Relaxed point defects in Pd7Au5 (C2/m)

Each is one defect in a periodic cell, named by the atoms that it adds and removes. Nearby atoms may have rearranged, and its site needn't be the most stable one. Unless it was free, the lattice is the bulk crystal's, which may come from another functional.

One interstitial H atom (Au15HPd21), relaxed in r2SCAN with the lattice free:
37
Lattice="-7.3242 -4.2512 0.0034 14.6483 0 -0.0067 9.7039 8.5024 9.3121" pbc="T T T"
Pd -0.003 -2.846 0.002
Au 4.911 -2.838 0.013
Au -2.413 -1.42 0.016
Pd 7.321 -1.412 -0.001
Au 4.913 -0.003 0.032
Pd -0.833 -1.421 2.32
Pd 4.054 -1.421 2.326
Au 8.921 -1.418 2.347
Au 1.595 -0.003 2.336
Pd 6.488 -0.003 2.339
Pd 11.383 -0.003 2.315
Pd 4.054 1.415 2.326
Au 8.921 1.411 2.347
Pd 13.815 1.415 2.313
Pd -0.02 -0.003 4.618
Au 4.855 -0.003 4.646
Pd 9.742 -0.003 4.645
Pd 2.409 1.406 4.645
Pd 7.304 1.413 4.633
Au 12.19 1.425 4.622
Au 4.866 2.82 4.626
Pd 9.733 2.839 4.642
Pd 14.629 2.831 4.63
H 3.977 4.248 6.706
Au 8.108 2.837 6.936
Au 15.445 4.248 6.934
Au 8.108 5.659 6.936
Pd 3.195 2.758 6.977
Pd 12.99 2.845 6.955
Pd 5.701 4.248 6.958
Pd 10.543 4.248 6.96
Pd 12.99 5.651 6.955
Pd 17.844 5.738 6.97
Pd 2.384 4.248 9.307
Au 12.122 4.248 9.264
Au 19.453 5.67 9.267
Au 12.129 7.077 9.27

One interstitial C atom (Au35CPd49), relaxed in r2SCAN with the lattice free:
85
Lattice="-4.9469 0 9.3296 -7.3036 -9.9501 0.0161 -9.8938 -19.9001 18.6592" pbc="T T T"
Pd -8.086 -11.457 2.297
Pd -3.265 -2.887 2.338
Au -5.673 -7.096 2.377
C -8.785 -9.953 3.296
Pd -7.369 -9.953 4.657
Pd -7.331 -7.064 4.669
Pd -4.908 -5.688 4.684
Au -2.473 -4.294 4.662
Au -2.519 -1.49 4.732
Pd -8.996 -12.813 7.008
Pd -9.008 -9.953 7.032
Au -6.558 -8.526 6.966
Pd -4.133 -7.115 6.987
Au -6.545 -5.676 6.974
Pd -4.115 -4.281 6.978
Pd -4.136 -1.427 7
Au -9.836 -14.231 9.305
Au -9.842 -11.385 9.31
Au -9.842 -8.522 9.31
Pd -4.949 -8.533 9.329
Pd -4.945 -5.695 9.327
Pd -4.937 -2.869 9.31
Au -7.356 -12.798 9.365
Au -7.355 -9.953 9.368
Au -7.356 -7.108 9.365
Au -7.354 -4.265 9.363
Pd -13.063 -19.903 11.685
Au -10.642 -18.481 11.707
Pd -13.066 -17.073 11.68
Au -10.653 -15.638 11.705
Pd -13.07 -14.24 11.681
Pd -8.186 -14.209 11.674
Au -10.62 -12.811 11.706
Pd -8.18 -11.375 11.675
Au -10.599 -9.953 11.686
Pd -8.18 -8.532 11.675
Pd -8.186 -5.698 11.674
Pd -12.303 -21.322 13.985
Pd -12.303 -18.485 13.985
Pd -9.869 -17.051 14.012
Pd -12.294 -15.653 13.988
Pd -9.855 -14.219 14.014
Pd -12.278 -12.843 13.999
Au -7.427 -12.788 13.992
Pd -9.866 -11.376 14.01
Au -7.435 -9.953 13.992
Pd -9.866 -8.531 14.01
Au -7.427 -7.118 13.992
Pd -13.946 -24.154 16.325
Pd -13.961 -21.32 16.319
Au -11.51 -19.903 16.289
Pd -13.961 -18.487 16.319
Au -11.496 -17.063 16.289
Pd -13.946 -15.652 16.325
Pd -9.062 -15.626 16.307
Au -11.492 -14.231 16.304
Pd -9.08 -12.792 16.317
Au -11.505 -11.381 16.296
Pd -9.092 -9.953 16.315
Au -14.783 -25.576 18.635
Au -14.79 -22.739 18.633
Au -14.796 -19.903 18.633
Au -14.79 -17.068 18.633
Pd -9.884 -17.037 18.64
Au -12.313 -21.328 18.669
Au -12.313 -18.479 18.669
Au -12.301 -15.642 18.693
Pd -9.892 -14.212 18.656
Pd -9.896 -11.373 18.658
Pd -17.98 -28.35 20.956
Pd -18.017 -25.567 21.011
Au -15.6 -24.169 21.035
Pd -18.013 -22.733 21.009
Au -15.589 -21.326 21.037
Pd -13.136 -19.903 21.046
Pd -13.159 -17.02 20.997
Pd -17.241 -24.154 23.318
Pd -14.816 -22.756 23.342
Au -12.367 -15.613 23.321
Pd -14.835 -19.903 23.356
Au -12.413 -18.417 23.391
Au -16.443 -22.744 25.619
Pd -18.89 -26.994 25.667
Pd -14.03 -18.48 25.659
Pd -14.84 -19.903 27.958

One interstitial He atom (Au35HePd49), relaxed in r2SCAN with the lattice free:
85
Lattice="-4.9411 0 9.2943 -7.3337 -9.9376 -0.0043 -9.8823 -19.8752 18.5886" pbc="T T T"
Pd -8.077 -11.698 2.291
Au -5.649 -7.042 2.338
Pd -3.286 -2.844 2.321
Au -9.777 -14.194 4.618
Au -9.789 -11.361 4.617
Pd -7.345 -9.941 4.626
Pd -7.323 -7.058 4.647
Pd -4.894 -5.654 4.65
Pd -8.998 -12.784 6.937
Pd -9.007 -9.941 6.931
Au -6.547 -8.517 6.92
Pd -4.111 -7.107 6.94
Au -6.532 -5.666 6.934
Pd -4.091 -4.265 6.93
Pd -4.101 -1.419 6.943
Au -9.828 -14.225 9.23
Pd -12.234 -12.823 9.222
Au -9.854 -11.365 9.247
Au -9.854 -8.517 9.247
Pd -12.254 -15.643 9.26
Au -7.362 -12.785 9.305
Pd -12.262 -9.941 9.273
Au -7.374 -9.941 9.3
Pd -4.953 -8.527 9.267
Au -7.362 -7.097 9.305
Au -7.339 -4.249 9.317
Pd -13.143 -19.879 11.603
Au -10.747 -18.447 11.635
Pd -13.123 -17.055 11.603
Au -10.65 -15.65 11.633
Pd -13.066 -14.315 11.602
Pd -8.184 -14.209 11.613
Au -10.59 -12.84 11.632
Pd -8.219 -11.354 11.61
Au -10.721 -9.941 11.633
Pd -8.219 -8.528 11.61
Pd -8.184 -5.673 11.613
Pd -12.316 -21.285 13.924
Pd -12.316 -18.472 13.924
Pd -9.841 -17.061 13.937
Pd -12.283 -15.65 13.922
Pd -9.836 -14.228 13.944
Pd -12.264 -12.824 13.942
Au -7.416 -12.781 13.924
Pd -9.863 -11.368 13.924
Au -7.43 -9.941 13.924
Pd -9.863 -8.514 13.924
Au -7.416 -7.101 13.924
Pd -13.936 -24.126 16.227
Pd -13.946 -21.295 16.226
Au -11.484 -19.879 16.238
Pd -13.946 -18.462 16.226
Au -11.475 -17.05 16.212
Pd -13.936 -15.631 16.227
Pd -9.033 -15.617 16.225
Au -11.473 -14.216 16.228
Pd -9.052 -12.775 16.234
Au -11.488 -11.365 16.214
Pd -9.067 -9.941 16.222
Pd -17.175 -26.934 18.517
Au -14.769 -25.532 18.525
Au -14.785 -22.699 18.531
Au -14.818 -19.879 18.501
Au -14.785 -17.058 18.531
Pd -17.195 -24.114 18.554
Au -12.29 -21.297 18.619
Au -12.29 -18.46 18.619
Au -12.28 -15.633 18.611
Pd -9.894 -11.355 18.562
Pd -17.959 -28.059 20.88
Pd -18.007 -25.442 20.896
Au -15.591 -24.108 20.928
Pd -18.064 -22.702 20.897
Au -15.688 -21.31 20.93
Pd -13.386 -19.879 20.901
Pd -13.168 -17.038 20.909
He -11.337 -19.879 20.957
Au -19.671 -28.396 23.205
Au -19.66 -25.563 23.207
Pd -17.224 -24.107 23.216
Pd -14.782 -22.696 23.231
Pd -14.814 -19.879 23.256
Pd -18.88 -26.973 25.526
Au -16.416 -22.707 25.507
Pd -13.983 -18.463 25.532

One interstitial B atom (Au35BPd49), relaxed in r2SCAN with the lattice free:
85
Lattice="-4.9381 0 9.3267 -7.3087 -9.9396 0.0066 -9.8763 -19.8792 18.6534" pbc="T T T"
Pd -8.098 -11.432 2.292
Pd -3.265 -2.874 2.336
Au -5.685 -7.091 2.368
B -8.871 -9.943 3.416
Au -9.775 -14.228 4.666
Pd -7.302 -9.943 4.694
Pd -7.329 -7.067 4.661
Pd -4.903 -5.681 4.676
Au -2.501 -1.488 4.72
Pd -8.989 -12.801 7
Pd -8.998 -9.943 7.016
Au -6.545 -8.507 6.975
Pd -4.119 -7.104 6.984
Au -6.536 -5.669 6.966
Pd -4.105 -4.273 6.971
Pd -4.125 -1.425 6.995
Au -9.833 -14.215 9.295
Au -9.838 -11.37 9.302
Au -9.838 -8.516 9.302
Pd -4.941 -8.523 9.325
Pd -4.937 -5.689 9.321
Pd -4.928 -2.865 9.297
Au -7.352 -12.787 9.365
Au -7.35 -9.943 9.363
Au -7.352 -7.099 9.365
Au -7.347 -4.26 9.357
Pd -13.065 -19.883 11.67
Au -10.649 -18.458 11.694
Pd -13.068 -17.05 11.667
Au -10.648 -15.621 11.693
Pd -13.067 -14.221 11.666
Pd -8.183 -14.197 11.669
Au -10.623 -12.795 11.695
Pd -8.182 -11.361 11.669
Au -10.617 -9.943 11.688
Pd -8.182 -8.524 11.669
Pd -8.183 -5.689 11.669
Pd -12.286 -21.3 13.973
Pd -12.286 -18.465 13.973
Pd -9.853 -17.035 14
Pd -12.281 -15.633 13.976
Pd -9.841 -14.205 14.003
Pd -12.267 -12.819 13.988
Au -7.406 -12.777 13.985
Pd -9.84 -11.374 14.001
Au -7.415 -9.943 13.985
Pd -9.84 -8.512 14.001
Au -7.406 -7.109 13.985
Pd -13.93 -24.13 16.311
Pd -13.941 -21.299 16.302
Au -11.487 -19.883 16.279
Pd -13.941 -18.466 16.302
Au -11.479 -17.045 16.278
Pd -13.93 -15.635 16.311
Pd -9.044 -15.612 16.297
Au -11.474 -14.217 16.292
Pd -9.057 -12.782 16.311
Au -11.483 -11.379 16.302
Pd -9.077 -9.943 16.298
Au -14.771 -25.55 18.621
Au -14.774 -22.715 18.619
Au -14.791 -19.883 18.596
Au -14.774 -17.05 18.619
Pd -9.866 -17.021 18.624
Pd -9.875 -14.197 18.648
Au -12.292 -21.305 18.663
Au -12.292 -18.46 18.663
Au -12.285 -15.626 18.684
Pd -9.879 -11.363 18.652
Pd -17.974 -28.333 20.946
Pd -18.005 -25.545 20.992
Au -15.586 -24.144 21.019
Pd -18.006 -22.715 20.994
Au -15.587 -21.307 21.02
Pd -13.166 -19.883 20.98
Pd -13.141 -17.012 20.989
Au -19.651 -25.537 23.319
Pd -17.219 -24.132 23.303
Pd -14.792 -22.73 23.326
Pd -14.799 -19.883 23.336
Au -12.377 -18.398 23.374
Au -16.417 -22.72 25.605
Pd -14.001 -18.461 25.648
Pd -18.865 -26.964 25.654
Pd -14.813 -19.883 27.957

One interstitial Cu atom (Au35CuPd49), relaxed in r2SCAN with the lattice free:
85
Lattice="-4.9778 0.0125 9.3996 -7.3246 -9.9049 0.0158 -9.9234 -19.8082 18.7891" pbc="T T T"
Pd -8.185 -11.336 2.345
Au -5.772 -7.065 2.369
Pd -3.293 -2.838 2.369
Pd -7.405 -9.927 4.611
Pd -7.439 -7.005 4.603
Pd -4.972 -5.679 4.729
Au -2.494 -4.275 4.691
Au -2.491 -1.436 4.684
Au -6.767 -8.397 6.797
Pd -9.008 -12.723 7.025
Pd -9.064 -9.91 7.023
Au -6.585 -5.641 7.009
Pd -4.117 -4.265 7.008
Pd -4.131 -1.426 7.036
Pd -4.211 -7.196 7.162
Cu -5.252 -9.48 8.363
Au -9.905 -11.302 9.349
Au -9.896 -8.459 9.346
Pd -4.983 -5.435 9.348
Au -9.874 -14.103 9.354
Au -7.406 -12.744 9.424
Au -7.374 -7.045 9.426
Au -7.433 -4.208 9.441
Pd -5.009 -2.746 9.381
Au -7.463 -9.898 9.459
Pd -12.172 -17.824 10.002
Pd -13.062 -19.792 11.682
Au -10.75 -12.771 11.748
Pd -8.276 -11.335 11.722
Au -10.735 -9.9 11.729
Pd -8.292 -8.453 11.728
Au -10.768 -15.622 11.786
Pd -8.288 -14.156 11.759
Pd -13.176 -14.143 11.77
Pd -8.324 -5.635 11.775
Pd -13.313 -16.89 12.057
Au -14.638 -19.78 13.902
Pd -9.945 -11.347 13.992
Pd -9.949 -8.498 14.047
Pd -12.286 -21.226 14.09
Pd -12.297 -18.366 14.148
Pd -9.917 -14.138 14.096
Pd -12.362 -12.734 14.078
Au -7.478 -12.689 14.103
Pd -9.874 -16.938 14.171
Pd -12.336 -15.537 14.16
Au -7.572 -7.086 14.228
Pd -8.841 -10.044 16.005
Pd -13.983 -24.041 16.431
Pd -13.897 -21.249 16.437
Au -11.503 -19.809 16.426
Pd -13.999 -15.544 16.448
Pd -9.109 -15.531 16.442
Au -11.53 -14.104 16.423
Pd -9.094 -12.736 16.439
Au -11.511 -11.271 16.36
Pd -13.958 -18.406 16.453
Au -11.528 -16.957 16.454
Au -15.028 -19.747 18.711
Au -14.836 -25.465 18.765
Pd -17.256 -24.116 18.808
Au -14.829 -22.625 18.76
Au -12.399 -21.193 18.828
Pd -9.95 -19.793 18.774
Au -12.389 -18.404 18.838
Pd -9.943 -16.992 18.789
Au -14.755 -16.896 18.761
Au -12.342 -15.54 18.831
Pd -17.275 -21.443 18.946
Pd -18.109 -28.293 21.133
Pd -18.127 -25.439 21.148
Pd -13.185 -19.824 21.148
Au -15.701 -24.038 21.189
Pd -18.156 -22.64 21.222
Au -15.642 -21.225 21.21
Pd -13.197 -16.951 21.172
Au -15.539 -18.426 21.38
Pd -17.324 -24.021 23.494
Pd -14.849 -22.663 23.508
Au -12.425 -18.379 23.48
Au -12.448 -15.505 23.484
Pd -14.819 -19.839 23.575
Pd -19.031 -26.826 25.819
Au -16.467 -22.643 25.81
Pd -14.081 -18.374 25.837
